Relaxed point defects in InBiNa2Te4 (R-3m)

Each is one defect in a periodic cell, named by the atoms that it adds and removes. Nearby atoms may have rearranged, and its site needn't be the most stable one. Unless it was free, the lattice is the bulk crystal's, which may come from another functional.

Te in place of one In atom (Bi16In15Na32Te65, charge +1), relaxed in r2SCAN+rVV10:
128
Lattice="-17.4381 0 0 -8.719 -15.1018 0 -8.719 5.0339 15.0393" pbc="T T T"
In -19.613 -11.323 0.002
In -15.266 -11.325 -0.001
In -6.521 -11.291 0.002
In -17.441 -7.552 -0.001
In -13.081 -7.55 0.001
In -8.72 -7.551 0
In -4.361 -7.551 -0.001
In -15.238 -3.815 0.006
In -10.894 -3.777 0.001
In -13.033 0 0.008
In -8.721 0 0
Te -0.004 0 -0.001
Te -21.81 -12.595 1.644
Te -13.072 -12.604 1.638
Te -15.253 -8.807 1.649
Te -17.448 -5.025 1.645
Te -17.441 -12.582 1.66
Te -8.728 -12.56 1.684
Te -19.622 -8.812 1.657
Te -10.897 -8.821 1.676
Te -6.543 -8.816 1.675
Te -13.082 -5.034 1.676
Te -8.723 -5.043 1.661
Te -4.362 -5.036 1.668
Te -15.246 -1.272 1.681
Te -10.898 -1.266 1.679
Te -6.542 -1.265 1.669
Te -2.208 -1.271 1.675
Na -23.981 -13.838 3.723
Na -19.619 -13.844 3.697
Na -15.26 -13.846 3.696
Na -10.914 -13.839 3.725
Na -21.798 -10.071 3.697
Na -17.439 -10.069 3.695
Na -13.08 -10.072 3.695
Na -8.72 -10.018 3.745
Na -19.619 -6.294 3.696
Na -15.26 -6.293 3.695
Na -10.901 -6.294 3.698
Na -6.543 -6.294 3.701
Na -4.42 -2.553 3.742
Na -17.451 -2.519 3.723
Na -13.032 -2.549 3.744
Na -8.719 -2.523 3.7
Te -28.339 -11.326 5.668
Te -23.982 -11.324 5.668
Te -19.622 -11.328 5.663
Te -15.257 -11.329 5.662
Te -21.8 -7.551 5.662
Te -26.161 -7.541 5.673
Te -17.44 -7.546 5.662
Te -13.08 -7.55 5.661
Te -23.993 -3.789 5.675
Te -19.624 -3.774 5.667
Te -15.267 -3.772 5.666
Te -10.893 -3.785 5.673
Te -21.8 -0.006 5.666
Te -17.447 0.004 5.677
Te -13.085 -0.001 5.666
Te -8.722 -0.007 5.66
Bi -26.159 -12.578 7.53
Bi -23.981 -8.804 7.522
Bi -19.621 -8.81 7.512
Bi -15.255 -8.809 7.511
Bi -10.898 -8.806 7.52
Bi -21.803 -5.035 7.521
Bi -17.441 -5.034 7.519
Bi -13.077 -5.033 7.517
Bi -8.723 -5.035 7.52
Bi -19.625 -1.26 7.528
Bi -15.259 -1.258 7.526
Bi -10.899 -1.263 7.516
Bi -6.541 -1.263 7.517
Bi -13.08 2.517 7.52
Bi -8.719 2.51 7.508
Bi -4.361 2.515 7.519
Te -26.159 -10.062 9.379
Te -21.797 -10.066 9.372
Te -17.434 -10.074 9.364
Te -13.076 -10.065 9.371
Te -23.988 -6.282 9.365
Te -19.614 -6.295 9.374
Te -15.259 -6.295 9.372
Te -10.893 -6.283 9.365
Te -21.798 -2.518 9.378
Te -17.439 -2.522 9.377
Te -13.08 -2.517 9.377
Te -8.718 -2.527 9.366
Te -19.62 1.261 9.378
Te -15.258 1.259 9.376
Te -10.897 1.256 9.371
Te -6.54 1.258 9.37
Na -30.466 -7.519 11.296
Na -26.157 -7.545 11.338
Na -21.851 -7.516 11.295
Na -17.433 -7.548 11.318
Na -28.334 -3.774 11.338
Na -23.974 -3.772 11.34
Na -19.616 -3.775 11.344
Na -15.258 -3.774 11.343
Na -26.158 -0.049 11.294
Na -21.797 0.004 11.344
Na -17.438 0.001 11.344
Na -13.079 0.003 11.342
Na -23.961 3.769 11.314
Na -19.617 3.778 11.344
Na -15.259 3.777 11.342
Na -10.906 3.769 11.317
Te -32.674 -8.797 13.363
Te -28.337 -8.803 13.369
Te -23.982 -8.803 13.361
Te -19.636 -8.796 13.358
Te -30.518 -5.032 13.37
Te -26.154 -5.026 13.375
Te -21.798 -5.033 13.364
Te -17.434 -5.044 13.394
Te -28.335 -1.252 13.363
Te -19.627 -1.26 13.39
Te -15.259 -1.256 13.382
Te -23.985 -1.246 13.365
Te -26.151 2.493 13.354
Te -21.808 2.535 13.402
Te -17.439 2.514 13.378
Te -13.073 2.527 13.395
In -21.848 -10.068 15.031
In -19.642 -6.253 15.035
In -10.921 1.222 15.035
In -15.267 1.255 15.037

One Na vacancy (Bi16In16Na31Te64, charge -1), relaxed in r2SCAN+rVV10:
127
Lattice="-17.4381 0 0 -8.719 -15.1018 0 -8.719 5.0339 15.0393" pbc="T T T"
In -6.536 -11.321 0.001
In -8.723 -7.546 0.005
In -15.255 -3.778 -0.001
In -10.897 -3.776 0.006
In -6.541 -3.78 0.003
In -13.073 -0.001 -0.001
Te -17.438 -12.61 1.633
Te -19.636 -8.803 1.633
Te -15.245 -8.805 1.634
Te -21.797 -12.591 1.663
Te -13.08 -12.589 1.662
Te -8.72 -12.592 1.662
Te -10.894 -8.827 1.678
Te -6.548 -8.828 1.678
Te -17.442 -5.039 1.662
Te -13.09 -5.025 1.679
Te -8.721 -5.04 1.687
Te -4.355 -5.024 1.676
Te -15.261 -1.262 1.662
Te -10.916 -1.265 1.677
Te -6.523 -1.265 1.677
Te -2.177 -1.26 1.661
Na -23.976 -13.844 3.691
Na -19.616 -13.84 3.691
Na -15.258 -13.842 3.691
Na -10.9 -13.843 3.691
Na -21.795 -10.07 3.69
Na -17.439 -10.069 3.693
Na -13.084 -10.07 3.691
Na -8.718 -10.071 3.695
Na -19.615 -6.296 3.691
Na -15.262 -6.296 3.69
Na -10.899 -6.293 3.692
Na -6.539 -6.294 3.692
Na -17.438 -2.519 3.691
Na -13.081 -2.515 3.697
Na -8.718 -2.517 3.691
Na -4.357 -2.517 3.696
Te -28.346 -11.323 5.665
Te -23.972 -11.326 5.664
Te -19.62 -11.323 5.665
Te -15.259 -11.328 5.667
Te -26.159 -7.549 5.665
Te -21.796 -7.549 5.662
Te -17.437 -7.547 5.668
Te -13.079 -7.549 5.662
Te -23.977 -3.773 5.666
Te -19.612 -3.78 5.666
Te -15.263 -3.779 5.665
Te -10.898 -3.772 5.665
Te -21.799 0.007 5.666
Te -17.439 0.003 5.657
Te -13.073 0.009 5.664
Te -8.719 0.002 5.662
Bi -17.441 -12.574 7.501
Bi -28.338 -8.815 7.519
Bi -23.976 -8.817 7.518
Bi -19.608 -8.814 7.503
Bi -15.266 -8.816 7.502
Bi -21.789 -5.031 7.52
Bi -13.085 -5.029 7.518
Bi -8.718 -5.033 7.517
Bi -23.969 -1.253 7.519
Bi -19.608 -1.255 7.525
Bi -15.264 -1.254 7.521
Bi -10.904 -1.252 7.52
Bi -17.441 2.511 7.523
Bi -17.437 -4.98 7.571
Bi -21.749 2.491 7.569
Bi -13.127 2.491 7.568
Te -26.156 -10.068 9.373
Te -21.805 -10.069 9.383
Te -17.436 -10.069 9.372
Te -13.069 -10.07 9.385
Te -23.975 -6.296 9.374
Te -19.62 -6.285 9.386
Te -15.252 -6.288 9.383
Te -10.9 -6.294 9.374
Te -21.795 -2.518 9.374
Te -17.434 -2.487 9.376
Te -13.077 -2.517 9.373
Te -8.717 -2.516 9.374
Te -19.591 1.241 9.377
Te -15.289 1.242 9.375
Te -10.904 1.252 9.385
Te -6.538 1.255 9.381
Na -26.157 -7.551 11.349
Na -17.438 -7.55 11.349
Na -28.337 -3.773 11.349
Na -23.976 -3.774 11.348
Na -15.271 -3.75 11.346
Na -19.592 -3.732 11.349
Na -21.783 0.006 11.346
Na -13.127 0.002 11.349
Na -19.593 3.737 11.348
Na -15.279 3.739 11.347
Na -23.978 3.777 11.349
Na -10.898 3.777 11.348
Na -30.516 -7.55 11.351
Na -21.797 -7.55 11.351
Na -26.158 0.002 11.35
Te -32.696 -8.804 13.38
Te -28.344 -8.809 13.366
Te -23.965 -8.806 13.366
Te -19.615 -8.804 13.379
Te -30.52 -5.037 13.367
Te -26.155 -5.029 13.364
Te -21.787 -5.032 13.365
Te -17.435 -5.03 13.377
Te -15.254 -1.263 13.399
Te -28.336 -1.243 13.364
Te -23.98 -1.245 13.366
Te -19.627 -1.249 13.397
Te -26.155 2.523 13.378
Te -21.798 2.526 13.377
Te -17.433 2.532 13.401
Te -13.074 2.525 13.375
In -28.339 -6.295 15.028
In -23.972 -6.293 15.026
In -19.619 -6.287 15.037
In -26.16 -2.512 15.027
In -21.758 -2.492 15.015
In -13.118 -2.494 15.015
In -10.902 1.256 15.037
In -17.436 4.991 15.018
In -13.083 5.034 15.037
In -8.718 5.034 15.037

Na in place of one Bi atom (Bi15In16Na33Te64, charge -2), relaxed in r2SCAN+rVV10:
128
Lattice="-17.4381 0 0 -8.719 -15.1018 0 -8.719 5.0339 15.0393" pbc="T T T"
In -10.901 -11.32 0
In -21.795 -7.551 -0.001
In -13.077 -7.552 0.001
In -8.719 -7.55 0.011
In -19.621 -3.783 0.004
In -15.253 -3.782 0.001
In -10.895 -3.779 0.011
In -6.541 -3.777 0.015
In -17.436 0.001 0
In -8.717 -0.002 0.001
In -4.369 -0.001 0.004
Te -21.789 -12.584 1.652
Te -17.437 -12.579 1.658
Te -13.084 -12.584 1.659
Te -8.717 -12.586 1.66
Te -19.611 -8.816 1.655
Te -15.26 -8.814 1.661
Te -10.9 -8.81 1.672
Te -6.532 -8.81 1.668
Te -17.437 -5.045 1.661
Te -13.074 -5.041 1.672
Te -8.717 -5.041 1.685
Te -4.365 -5.047 1.673
Te -15.252 -1.263 1.659
Te -10.893 -1.262 1.673
Te -6.546 -1.262 1.677
Te -2.185 -1.265 1.663
Na -23.967 -13.843 3.709
Na -19.618 -13.841 3.705
Na -15.26 -13.841 3.707
Na -10.907 -13.842 3.706
Na -21.793 -10.071 3.705
Na -17.438 -10.068 3.705
Na -13.082 -10.072 3.709
Na -8.707 -10.049 3.749
Na -19.616 -6.296 3.708
Na -15.262 -6.295 3.709
Na -17.436 -2.525 3.707
Na -10.876 -6.28 3.763
Na -6.569 -6.293 3.776
Na -8.728 -2.556 3.771
Na -13.055 -2.529 3.752
Na -4.375 -2.535 3.75
Te -28.346 -11.335 5.663
Te -23.964 -11.335 5.665
Te -19.613 -11.325 5.67
Te -15.262 -11.323 5.669
Te -26.167 -7.595 5.658
Te -21.795 -7.553 5.664
Te -17.436 -7.555 5.672
Te -13.081 -7.55 5.664
Te -23.936 -3.754 5.654
Te -19.598 -3.779 5.665
Te -15.27 -3.779 5.668
Te -10.935 -3.76 5.664
Te -21.795 0.015 5.664
Te -17.436 0.005 5.663
Te -13.08 0.015 5.666
Te -8.718 -0.005 5.664
Bi -26.158 -12.564 7.499
Bi -19.634 -8.797 7.542
Bi -15.237 -8.799 7.541
Bi -24.014 -8.741 7.519
Bi -10.863 -8.744 7.521
Na -26.155 -5.034 7.52
Bi -21.868 -5.031 7.514
Bi -17.437 -5.033 7.52
Bi -13.004 -5.037 7.524
Bi -24.01 -1.324 7.518
Bi -19.635 -1.269 7.497
Bi -15.239 -1.27 7.498
Bi -10.857 -1.327 7.521
Bi -13.076 2.517 7.521
Bi -8.715 2.496 7.539
Bi -4.358 2.517 7.519
Te -26.154 -10.063 9.375
Te -21.79 -10.084 9.376
Te -17.437 -10.073 9.379
Te -13.078 -10.084 9.374
Te -23.936 -6.308 9.377
Te -19.603 -6.288 9.373
Te -15.273 -6.289 9.376
Te -10.935 -6.312 9.385
Te -21.79 -2.516 9.375
Te -17.436 -2.513 9.369
Te -13.077 -2.516 9.375
Te -8.706 -2.472 9.381
Te -19.609 1.256 9.37
Te -15.263 1.257 9.37
Te -10.908 1.267 9.375
Te -6.527 1.267 9.376
Na -30.493 -7.537 11.288
Na -26.145 -7.515 11.268
Na -21.818 -7.541 11.288
Na -17.438 -7.541 11.333
Na -28.303 -3.776 11.264
Na -23.997 -3.786 11.275
Na -19.613 -3.772 11.331
Na -15.259 -3.772 11.332
Na -26.16 -0.019 11.29
Na -21.792 0.005 11.331
Na -17.437 0 11.335
Na -13.082 0.003 11.335
Na -23.969 3.774 11.333
Na -19.616 3.774 11.332
Na -15.257 3.773 11.334
Na -10.904 3.774 11.334
Te -32.688 -8.803 13.376
Te -28.325 -8.808 13.364
Te -23.98 -8.808 13.367
Te -19.62 -8.804 13.381
Te -30.507 -5.023 13.365
Te -26.152 -5.027 13.354
Te -21.799 -5.027 13.368
Te -17.437 -5.022 13.38
Te -28.337 -1.259 13.369
Te -23.97 -1.258 13.368
Te -19.612 -1.255 13.38
Te -15.262 -1.253 13.383
Te -26.155 2.518 13.38
Te -21.789 2.517 13.381
Te -17.435 2.508 13.381
Te -13.083 2.516 13.386
In -30.504 -10.067 15.036
In -28.331 -6.291 15.023
In -23.978 -6.29 15.029
In -15.252 -6.285 15.035
In -26.153 -2.518 15.029
